Relaxed structures: Pm-3m AuZn(110) on Fm-3m NiSi2(110)

3 cells of AuZn(110) on 2 of NiSi2(110), with [1-11] along [001]; the film is strained by −1.2% and −1.2% in the plane and +1.5% along its normal. The learned potential PET-MAD placed the film on the substrate, for up to three pairs of terminations. DFT then relaxed up to 6 Å on each side of the interface, with the rest of the substrate held and the rest of the film rigid, and the same atoms of each slab alone.

The interface (18 Au, 14 Ni, 28 Si and 18 Zn atoms), relaxed in r2SCAN+rVV10:
78
Lattice="0 5.3745 0 -7.6007 0 0 0 0 38.4" pbc="T T F"
Si -5.696 1.429 6.811
Si -1.896 1.429 6.811
Si -5.696 3.952 6.808
Si -1.895 3.952 6.808
Ni -7.597 0.004 6.92
Ni -3.797 0.004 6.92
Si -7.598 1.353 8.707
Si -3.798 1.353 8.707
Si -7.599 4.027 8.706
Si -3.799 4.027 8.706
Ni -5.699 2.69 8.859
Ni -1.899 2.69 8.859
Ni -3.801 0.001 10.651
Ni 0 0.001 10.651
Si -5.7 1.33 10.657
Si -1.899 1.33 10.657
Si -5.701 4.046 10.659
Si -1.9 4.046 10.659
Si -3.8 1.344 12.536
Si 0 1.344 12.536
Ni -5.701 2.687 12.536
Ni -1.9 2.687 12.536
Si -3.8 4.031 12.536
Si 0 4.031 12.536
Ni -7.598 0.005 14.417
Si -5.695 1.349 14.442
Si -1.905 1.341 14.433
Si -5.698 4.027 14.439
Si -1.901 4.035 14.432
Ni -3.802 5.371 14.434
Si -7.597 1.362 16.319
Ni -5.691 2.691 16.324
Ni -1.905 2.688 16.291
Si -7.599 4.008 16.302
Si -3.8 1.349 16.351
Si -3.8 4.041 16.369
Ni -0.001 5.34 18.085
Ni -3.792 0.045 18.195
Si -5.741 1.328 18.235
Si -1.878 1.326 18.194
Si -5.684 4.054 18.226
Si -1.896 4.069 18.181
Au -2.012 2.717 20.281
Zn -7.192 3.93 20.265
Au -7.209 1.21 20.39
Zn -4.482 1.45 20.406
Au -4.497 4.116 20.486
Zn -2.136 0.039 20.559
Au -5.956 2.616 22.543
Zn -6.005 5.304 22.509
Au -0.863 4.275 22.627
Zn -0.915 1.602 22.67
Zn -3.356 3.299 22.702
Au -3.483 0.635 22.778
Au -7.307 0.526 24.877
Zn -4.84 1.55 24.887
Au -2.233 2.334 24.925
Zn -7.293 3.213 24.88
Au -4.807 4.227 24.871
Zn -2.231 5.006 24.925
Au -3.489 0.605 27.151
Zn -0.955 1.501 27.151
Au -6.022 2.397 27.151
Zn -3.489 3.292 27.151
Au -0.955 4.188 27.151
Zn -6.022 5.084 27.151
Au -7.29 0.604 29.366
Zn -4.756 1.503 29.4
Au -2.223 2.396 29.366
Zn -7.289 3.295 29.4
Au -4.757 4.187 29.366
Zn -2.222 5.086 29.4
Au -3.49 0.604 31.618
Au -6.023 2.395 31.618
Au -0.956 4.187 31.618
Zn -0.955 1.501 31.718
Zn -3.489 3.292 31.718
Zn -6.022 5.084 31.718

The strained slab of Pm-3m AuZn(110) alone (18 Au and 18 Zn atoms), relaxed in r2SCAN+rVV10:
36
Lattice="0 5.3745 0 -7.6007 0 0 0 0 25.6" pbc="T T F"
Zn -4.771 1.455 7.078
Zn -7.309 3.265 7.079
Zn -2.244 5.051 7.075
Au -7.313 0.578 7.167
Au -2.24 2.364 7.166
Au -4.77 4.143 7.165
Zn -0.974 1.472 9.368
Zn -3.504 3.256 9.369
Zn -6.04 5.049 9.356
Au -3.507 0.569 9.491
Au -6.038 2.362 9.484
Au -0.974 4.159 9.49
Au -7.302 0.573 11.655
Zn -4.77 1.473 11.692
Au -2.236 2.367 11.662
Zn -7.302 3.26 11.691
Au -4.772 4.16 11.656
Zn -2.236 5.054 11.694
Au -3.508 0.568 13.918
Zn -0.974 1.464 13.918
Au -6.041 2.36 13.918
Zn -3.508 3.256 13.918
Au -0.974 4.151 13.918
Zn -6.041 5.047 13.918
Au -7.309 0.568 16.132
Au -2.242 2.359 16.132
Au -4.776 4.151 16.132
Zn -4.774 1.466 16.167
Zn -7.308 3.258 16.167
Zn -2.241 5.049 16.167
Au -3.509 0.567 18.385
Au -6.042 2.358 18.385
Au -0.975 4.15 18.385
Zn -0.974 1.464 18.484
Zn -3.508 3.255 18.484
Zn -6.041 5.047 18.484
